Relaxed crystal structures

Sr4V4O11 (Pm), relaxed in r2SCAN+U:
{"group": "Pm", "cell": {"a": 5.548, "b": 7.708, "c": 5.529, "beta": 90.72}, "sites": [["Sr", "2c", 0, 0.2295, 0], ["Sr", "2c", 0.4829, 0.2365, 0.5017], ["V", "1a", 0.506, 0, 0.9948], ["V", "1a", 0.9896, 0, 0.5015], ["V", "1b", 0.4585, 0.5, 0.0162], ["V", "1b", 0.9863, 0.5, 0.4824], ["O", "1a", 0.2489, 0, 0.2494], ["O", "1a", 0.2423, 0, 0.7568], ["O", "1a", 0.7413, 0, 0.7447], ["O", "1a", 0.7486, 0, 0.2451], ["O", "1b", 0.1973, 0.5, 0.2078], ["O", "1b", 0.2657, 0.5, 0.7266], ["O", "1b", 0.6923, 0.5, 0.3208], ["O", "2c", 0.5325, 0.2719, 0.98], ["O", "2c", 0.9871, 0.2477, 0.5087]]}

SrV8O20 (P1), relaxed in r2SCAN+U:
{"group": "P1", "cell": {"a": 6.087, "b": 7.244, "c": 9.451, "alpha": 89.98, "beta": 87.28, "gamma": 72.83}, "sites": [["Sr", "1a", 0.2006, 0.1961, 0.0187], ["V", "1a", 0.1142, 0.9738, 0.6605], ["V", "1a", 0.8886, 0.0314, 0.3421], ["V", "1a", 0.113, 0.4709, 0.6608], ["V", "1a", 0.8816, 0.5278, 0.3356], ["V", "1a", 0.4672, 0.3801, 0.343], ["V", "1a", 0.5261, 0.6208, 0.6669], ["V", "1a", 0.4739, 0.8866, 0.3316], ["V", "1a", 0.5245, 0.1206, 0.6605], ["O", "1a", 0.0797, 0.461, 0.8292], ["O", "1a", 0.9398, 0.4901, 0.1699], ["O", "1a", 0.0834, 1.0003, 0.8295], ["O", "1a", 0.931, 0.046, 0.1745], ["O", "1a", 0.1641, 0.9565, 0.4028], ["O", "1a", 0.8362, 0.0386, 0.6011], ["O", "1a", 0.166, 0.4627, 0.4036], ["O", "1a", 0.8292, 0.5478, 0.5994], ["O", "1a", 0.193, 0.2062, 0.621], ["O", "1a", 0.8098, 0.796, 0.3551], ["O", "1a", 0.1877, 0.7014, 0.6408], ["O", "1a", 0.805, 0.3032, 0.3788], ["O", "1a", 0.446, 0.3613, 0.1765], ["O", "1a", 0.542, 0.6154, 0.8318], ["O", "1a", 0.4386, 0.9236, 0.1662], ["O", "1a", 0.5254, 0.1234, 0.8303], ["O", "1a", 0.4652, 0.8778, 0.6145], ["O", "1a", 0.5347, 0.122, 0.394], ["O", "1a", 0.4657, 0.3929, 0.6148], ["O", "1a", 0.5344, 0.6122, 0.3662]]}
